Relaxed structures from a DFT study of these cases:
- atomic Cl on the Al-terminated θ-CuAl2(001) surface; 1.4 Cl atoms/nm²
- subsurface interstitial Cl under the Al-terminated θ-CuAl2(001) surface; 1.4 Cl atoms/nm²
- inward diffusion of Cl at the Al-terminated θ-CuAl2(001) surface; 1.4 Cl atoms/nm²
- outward diffusion of Cl at the Al-terminated θ-CuAl2(001) surface; 1.4 Cl atoms/nm²
- the transition state for diffusion of Cl into the Al-terminated θ-CuAl2(001) surface; 1.4 Cl atoms/nm²

They can include metastable forms, forms that only their symmetry keeps from distorting, and reference structures, such as a clean host or a free molecule. Many lattices were held, and may come from another functional. Learned potentials proposed many of the starting structures, and made any amorphous part.

A slab (48 Al, 1 Cl and 20 Cu atoms), relaxed in rev-vdW-DF2 with the first 24 atoms held:
69
Lattice="8.5418 0 0 0 8.5418 0 0 0 25.7" pbc="T T F"
Al 2.135 0.783 5.5
Al 5.054 2.135 5.5
Al 7.758 2.135 5.5
Al 2.135 3.488 5.5
Al 6.406 5.054 5.5
Al 0.783 6.406 5.5
Al 3.488 6.406 5.5
Al 6.406 7.758 5.5
Cu 0 0 6.717
Cu 4.271 0 6.717
Cu 0 4.271 6.717
Cu 4.271 4.271 6.717
Al 6.406 0.783 7.934
Al 0.783 2.135 7.934
Al 3.488 2.135 7.934
Al 6.406 3.488 7.934
Al 2.135 5.054 7.934
Al 5.054 6.406 7.934
Al 7.758 6.406 7.934
Al 2.135 7.758 7.934
Cu 0 0 9.15
Cu 4.271 0 9.15
Cu 0 4.271 9.15
Cu 4.271 4.271 9.15
Al 2.135 0.774 10.366
Al 5.048 2.138 10.356
Al 7.762 2.138 10.356
Al 2.135 3.498 10.373
Al 6.406 5.042 10.375
Al 0.776 6.406 10.356
Al 3.494 6.406 10.354
Al 6.406 7.766 10.37
Cu 4.274 0 11.563
Cu 8.537 0 11.563
Cu 4.27 4.274 11.569
Cu 8.54 4.273 11.57
Al 6.405 0.793 12.745
Al 0.769 2.137 12.731
Al 3.501 2.138 12.731
Al 2.134 5.073 12.746
Al 2.134 7.743 12.732
Al 6.405 3.494 12.754
Al 5.049 6.407 12.754
Al 7.763 6.406 12.754
Cu 0.001 4.282 14
Cu 4.267 4.284 13.999
Cu 4.271 8.534 13.983
Cu 8.539 8.534 13.984
Al 2.134 0.812 15.053
Al 5.062 2.135 15.15
Al 2.133 3.456 15.078
Al 6.404 7.755 15.137
Al 7.748 2.135 15.152
Al 6.404 5.05 15.154
Al 0.805 6.412 15.199
Al 3.461 6.414 15.198
Cu 4.274 4.274 16.488
Cu 8.531 4.271 16.49
Cu 4.276 8.538 16.464
Cu 8.531 8.537 16.466
Al 6.403 0.801 17.448
Al 0.813 2.131 17.426
Al 3.462 2.134 17.429
Al 6.401 3.428 17.45
Al 2.131 4.935 17.383
Al 5.122 6.412 17.416
Al 7.68 6.41 17.416
Al 2.134 8.009 17.436
Cl 2.133 6.459 19.226

A slab (48 Al, 1 Cl and 20 Cu atoms), relaxed in rev-vdW-DF2 with the first 24 atoms held:
69
Lattice="8.5418 0 0 0 8.5418 0 0 0 25.7" pbc="T T F"
Al 2.135 0.783 5.5
Al 5.054 2.135 5.5
Al 7.758 2.135 5.5
Al 2.135 3.488 5.5
Al 6.406 5.054 5.5
Al 0.783 6.406 5.5
Al 3.488 6.406 5.5
Al 6.406 7.758 5.5
Cu 0 0 6.717
Cu 4.271 0 6.717
Cu 0 4.271 6.717
Cu 4.271 4.271 6.717
Al 6.406 0.783 7.934
Al 0.783 2.135 7.934
Al 3.488 2.135 7.934
Al 6.406 3.488 7.934
Al 2.135 5.054 7.934
Al 5.054 6.406 7.934
Al 7.758 6.406 7.934
Al 2.135 7.758 7.934
Cu 0 0 9.15
Cu 4.271 0 9.15
Cu 0 4.271 9.15
Cu 4.271 4.271 9.15
Al 2.136 0.776 10.357
Al 5.044 2.135 10.369
Al 7.769 2.135 10.369
Al 2.136 3.495 10.357
Al 6.407 5.049 10.356
Al 0.775 6.406 10.372
Al 3.5 6.406 10.374
Al 6.407 7.762 10.357
Cu 0.002 4.273 11.567
Cu 4.27 4.272 11.567
Cu 0.001 8.539 11.567
Cu 4.271 8.54 11.567
Al 6.407 0.769 12.733
Al 0.8 2.134 12.738
Al 3.472 2.135 12.74
Al 6.407 3.504 12.734
Al 7.758 6.405 12.749
Al 2.137 5.047 12.756
Al 5.055 6.405 12.75
Al 2.136 7.764 12.754
Cu 0.012 4.268 13.993
Cu 4.262 4.269 13.994
Cu 0.012 8.54 13.992
Cu 4.262 8.54 13.993
Al 5.083 2.132 15.068
Al 7.73 2.132 15.067
Al 0.784 6.403 15.146
Al 3.491 6.403 15.149
Al 2.138 0.805 15.203
Al 2.139 3.461 15.203
Al 6.409 5.061 15.154
Al 6.408 7.747 15.151
Cu 0.004 4.273 16.479
Cu 4.27 4.275 16.482
Cu 0.005 8.532 16.477
Cu 4.267 8.53 16.48
Al 6.408 0.799 17.432
Al 0.605 2.132 17.417
Al 3.698 2.131 17.434
Al 6.409 3.447 17.428
Al 2.136 5.121 17.42
Al 5.1 6.404 17.45
Al 2.135 7.679 17.418
Al 7.725 6.403 17.45
Cl 2.141 2.127 19.238

A slab (48 Al, 1 Cl and 20 Cu atoms), relaxed in rev-vdW-DF2 with the first 24 atoms held:
69
Lattice="8.5418 0 0 0 8.5418 0 0 0 25.7" pbc="T T F"
Al 2.135 0.783 5.5
Al 5.054 2.135 5.5
Al 7.758 2.135 5.5
Al 2.135 3.488 5.5
Al 6.406 5.054 5.5
Al 0.783 6.406 5.5
Al 3.488 6.406 5.5
Al 6.406 7.758 5.5
Cu 0 0 6.717
Cu 4.271 0 6.717
Cu 0 4.271 6.717
Cu 4.271 4.271 6.717
Al 6.406 0.783 7.934
Al 0.783 2.135 7.934
Al 3.488 2.135 7.934
Al 6.406 3.488 7.934
Al 2.135 5.054 7.934
Al 5.054 6.406 7.934
Al 7.758 6.406 7.934
Al 2.135 7.758 7.934
Cu 0 0 9.15
Cu 4.271 0 9.15
Cu 0 4.271 9.15
Cu 4.271 4.271 9.15
Al 2.137 0.778 10.363
Al 5.052 2.137 10.355
Al 7.773 2.136 10.374
Al 2.14 3.499 10.368
Al 6.411 5.051 10.363
Al 0.786 6.407 10.362
Al 3.499 6.407 10.373
Al 6.412 7.767 10.364
Cu 4.279 0.006 11.552
Cu 0.009 4.276 11.568
Cu 4.281 4.269 11.551
Cu 0.008 8.541 11.57
Al 3.502 2.139 12.742
Al 2.149 5.052 12.745
Al 2.149 7.765 12.749
Al 6.419 0.775 12.753
Al 0.78 2.137 12.764
Al 6.421 3.499 12.755
Al 5.055 6.409 12.751
Al 7.783 6.407 12.768
Cu 4.285 0.008 13.97
Cu 0.024 4.28 14.005
Cu 4.285 4.267 13.969
Cu 0.024 8.535 14.009
Al 5.094 2.138 15.141
Al 6.433 5.071 15.137
Al 6.433 7.751 15.138
Al 2.158 0.785 15.156
Al 7.793 2.136 15.171
Al 2.158 3.491 15.151
Al 0.769 6.408 15.245
Al 3.499 6.407 15.153
Cu 4.312 0.004 16.448
Cu 4.311 4.272 16.448
Cu 0.019 4.3 16.5
Cu 0.026 8.519 16.506
Al 3.483 2.138 17.443
Al 5.272 6.408 17.371
Al 2.207 7.706 17.443
Al 6.436 0.817 17.453
Al 0.847 2.143 17.461
Al 6.435 3.456 17.453
Al 2.199 5.085 17.452
Al 7.902 6.415 17.812
Cl 8.39 6.383 19.941

A slab (48 Al, 1 Cl and 20 Cu atoms), relaxed in rev-vdW-DF2 with the first 24 atoms held:
69
Lattice="8.5418 0 0 0 8.5418 0 0 0 25.7" pbc="T T F"
Al 2.135 0.783 5.5
Al 5.054 2.135 5.5
Al 7.758 2.135 5.5
Al 2.135 3.488 5.5
Al 6.406 5.054 5.5
Al 0.783 6.406 5.5
Al 3.488 6.406 5.5
Al 6.406 7.758 5.5
Cu 0 0 6.717
Cu 4.271 0 6.717
Cu 0 4.271 6.717
Cu 4.271 4.271 6.717
Al 6.406 0.783 7.934
Al 0.783 2.135 7.934
Al 3.488 2.135 7.934
Al 6.406 3.488 7.934
Al 2.135 5.054 7.934
Al 5.054 6.406 7.934
Al 7.758 6.406 7.934
Al 2.135 7.758 7.934
Cu 0 0 9.15
Cu 4.271 0 9.15
Cu 0 4.271 9.15
Cu 4.271 4.271 9.15
Al 0.789 6.4 10.251
Al 3.481 6.399 10.251
Al 2.136 0.783 10.372
Al 5.048 2.143 10.369
Al 7.765 2.143 10.369
Al 2.136 3.505 10.398
Al 6.406 5.041 10.392
Al 6.406 7.753 10.367
Cu 4.283 0.013 11.587
Cu 8.53 0.013 11.587
Cu 4.286 4.257 11.611
Cu 8.527 4.257 11.611
Al 6.406 0.855 12.751
Al 0.775 2.15 12.774
Al 3.496 2.15 12.774
Al 6.406 3.455 12.84
Al 4.383 6.397 12.767
Al 8.428 6.398 12.768
Al 2.135 7.861 12.815
Al 2.135 4.915 12.877
Cl 6.405 6.405 13.884
Cu 0.058 0.077 14.058
Cu 4.212 0.076 14.058
Cu 0.05 4.21 14.151
Cu 4.218 4.211 14.151
Al 2.135 0.772 15.312
Al 4.997 2.137 15.282
Al 7.813 2.136 15.284
Al 2.134 3.493 15.419
Al 0.813 6.392 15.355
Al 3.455 6.392 15.354
Al 6.406 8.315 15.369
Al 6.404 4.577 15.561
Cu 4.278 8.496 16.586
Cu 8.534 8.496 16.586
Cu 4.279 4.212 16.762
Cu 8.528 4.212 16.76
Al 0.824 2.047 17.63
Al 3.441 2.047 17.631
Al 5.051 6.375 17.62
Al 7.758 6.376 17.62
Al 2.134 7.786 17.629
Al 6.398 2.886 17.698
Al 2.132 5.157 17.659
Al 6.407 0.225 18.026

A slab (48 Al, 1 Cl and 20 Cu atoms), relaxed in rev-vdW-DF2 with the first 24 atoms held:
69
Lattice="8.5418 0 0 0 8.5418 0 0 0 25.7" pbc="T T F"
Al 2.135 0.783 5.5
Al 5.054 2.135 5.5
Al 7.758 2.135 5.5
Al 2.135 3.488 5.5
Al 6.406 5.054 5.5
Al 0.783 6.406 5.5
Al 3.488 6.406 5.5
Al 6.406 7.758 5.5
Cu 0 0 6.717
Cu 4.271 0 6.717
Cu 0 4.271 6.717
Cu 4.271 4.271 6.717
Al 6.406 0.783 7.934
Al 0.783 2.135 7.934
Al 3.488 2.135 7.934
Al 6.406 3.488 7.934
Al 2.135 5.054 7.934
Al 5.054 6.406 7.934
Al 7.758 6.406 7.934
Al 2.135 7.758 7.934
Cu 0 0 9.15
Cu 4.271 0 9.15
Cu 0 4.271 9.15
Cu 4.271 4.271 9.15
Al 2.136 0.771 10.265
Al 2.136 3.499 10.263
Al 5.053 2.134 10.358
Al 7.761 2.135 10.356
Al 6.406 5.041 10.378
Al 0.764 6.406 10.375
Al 3.51 6.405 10.377
Al 6.406 7.77 10.377
Cu 4.294 4.28 11.613
Cu 8.52 4.282 11.611
Cu 4.294 8.528 11.613
Cu 8.521 8.528 11.611
Al 2.137 0.086 12.833
Al 6.407 0.74 12.826
Al 6.407 3.528 12.825
Al 2.137 4.177 12.833
Al 7.717 6.405 12.847
Al 0.43 2.133 12.881
Al 3.846 2.132 12.887
Al 5.092 6.403 12.851
Cl 2.135 6.402 13.523
Cu 4.342 0.026 14.168
Cu 8.472 0.027 14.16
Cu 4.342 4.238 14.168
Cu 8.473 4.239 14.161
Al 2.136 0.791 15.436
Al 5.059 2.132 15.434
Al 7.757 2.132 15.425
Al 2.135 3.468 15.436
Al 6.409 5.046 15.377
Al 6.409 7.762 15.38
Al 0.554 6.405 15.467
Al 3.719 6.403 15.475
Cu 4.279 4.269 16.71
Cu 8.54 4.272 16.7
Cu 4.284 8.533 16.713
Cu 8.537 8.533 16.702
Al 2.138 5.12 17.607
Al 2.137 7.695 17.612
Al 6.413 0.822 17.686
Al 0.812 2.13 17.691
Al 3.438 2.129 17.685
Al 6.413 3.458 17.688
Al 5.125 6.399 17.76
Al 7.724 6.399 17.772

A slab (48 Al, 1 Cl and 20 Cu atoms), relaxed in rev-vdW-DF2 with the first 24 atoms held:
69
Lattice="8.5418 0 0 0 8.5418 0 0 0 25.7" pbc="T T F"
Al 2.135 0.783 5.5
Al 5.054 2.135 5.5
Al 7.758 2.135 5.5
Al 2.135 3.488 5.5
Al 6.406 5.054 5.5
Al 0.783 6.406 5.5
Al 3.488 6.406 5.5
Al 6.406 7.758 5.5
Cu 0 0 6.717
Cu 4.271 0 6.717
Cu 0 4.271 6.717
Cu 4.271 4.271 6.717
Al 6.406 0.783 7.934
Al 0.783 2.135 7.934
Al 3.488 2.135 7.934
Al 6.406 3.488 7.934
Al 2.135 5.054 7.934
Al 5.054 6.406 7.934
Al 7.758 6.406 7.934
Al 2.135 7.758 7.934
Cu 0 0 9.15
Cu 4.271 0 9.15
Cu 0 4.271 9.15
Cu 4.271 4.271 9.15
Al 2.146 0.797 10.275
Al 2.146 3.475 10.275
Al 5.05 2.135 10.373
Al 7.766 2.135 10.396
Al 6.425 5.047 10.35
Al 0.829 6.406 10.354
Al 3.499 6.406 10.388
Al 6.425 7.766 10.35
Cu 0.019 4.287 11.578
Cu 4.302 4.289 11.579
Cu 0.018 8.526 11.577
Cu 4.301 8.524 11.579
Al 5.246 6.406 12.676
Al 6.465 0.781 12.758
Al 0.738 2.135 12.805
Al 3.463 2.135 12.75
Al 6.465 3.49 12.757
Al 2.136 4.655 12.754
Al 7.883 6.406 12.813
Al 2.136 8.158 12.753
Cu 4.358 0.115 13.991
Cu 4.359 4.155 13.991
Cu 0.003 4.276 14.09
Cu 0.002 8.535 14.09
Cl 2.723 6.406 14.349
Al 5.186 2.135 15.211
Al 6.387 5.044 15.204
Al 6.384 7.764 15.202
Al 2.153 0.822 15.279
Al 7.906 2.135 15.264
Al 2.155 3.45 15.28
Al 0.456 6.406 15.376
Cu 4.367 0.149 16.454
Cu 4.37 4.122 16.456
Cu 0.159 4.392 16.73
Cu 0.158 8.421 16.73
Al 4.418 6.408 17.227
Al 6.555 0.83 17.505
Al 0.907 2.136 17.531
Al 6.558 3.436 17.506
Al 7.006 6.406 17.661
Al 3.944 2.135 17.851
Al 2.466 4.396 17.898
Al 2.466 8.419 17.899
Al 0.925 6.407 18.364

A slab (48 Al, 1 Cl and 20 Cu atoms), relaxed in rev-vdW-DF2 with the first 24 atoms held:
69
Lattice="8.5418 0 0 0 8.5418 0 0 0 25.7" pbc="T T F"
Al 2.135 0.783 5.5
Al 5.054 2.135 5.5
Al 7.758 2.135 5.5
Al 2.135 3.488 5.5
Al 6.406 5.054 5.5
Al 0.783 6.406 5.5
Al 3.488 6.406 5.5
Al 6.406 7.758 5.5
Cu 0 0 6.717
Cu 4.271 0 6.717
Cu 0 4.271 6.717
Cu 4.271 4.271 6.717
Al 6.406 0.783 7.934
Al 0.783 2.135 7.934
Al 3.488 2.135 7.934
Al 6.406 3.488 7.934
Al 2.135 5.054 7.934
Al 5.054 6.406 7.934
Al 7.758 6.406 7.934
Al 2.135 7.758 7.934
Cu 0 0 9.15
Cu 4.271 0 9.15
Cu 0 4.271 9.15
Cu 4.271 4.271 9.15
Al 2.135 3.488 10.347
Al 0.767 6.41 10.342
Al 3.504 6.41 10.343
Al 2.136 0.785 10.353
Al 5.045 2.13 10.366
Al 7.773 2.13 10.368
Al 6.407 5.028 10.369
Al 6.407 7.768 10.367
Cu 4.291 0.008 11.58
Cu 8.523 0.005 11.581
Cu 4.277 4.259 11.564
Cu 8.537 4.261 11.566
Al 2.137 7.753 12.637
Al 2.136 5.081 12.675
Al 6.409 0.77 12.817
Al 0.797 2.117 12.798
Al 3.469 2.116 12.795
Al 6.407 3.465 12.77
Al 5.062 6.41 12.754
Al 7.758 6.41 12.761
Cu 0.002 4.254 13.979
Cu 4.27 4.25 13.972
Cu 4.308 0.01 14.05
Cu 8.513 0.009 14.053
Al 6.406 5.101 15.134
Al 2.148 0.048 15.153
Al 5.059 2.172 15.216
Al 7.739 2.18 15.203
Al 2.138 3.991 15.192
Al 0.665 6.394 15.191
Al 3.621 6.391 15.184
Al 6.41 7.813 15.284
Cl 2.086 1.947 16.308
Cu 4.294 4.335 16.477
Cu 8.525 4.353 16.491
Cu 4.317 0.026 16.713
Cu 8.522 0.001 16.715
Al 6.431 1.082 17.484
Al 6.407 3.839 17.629
Al 5.068 6.411 17.592
Al 7.719 6.416 17.588
Al 2.16 7.287 17.589
Al 2.153 4.639 17.89
Al 4.037 2.376 18.112
Al 0.243 2.417 18.177
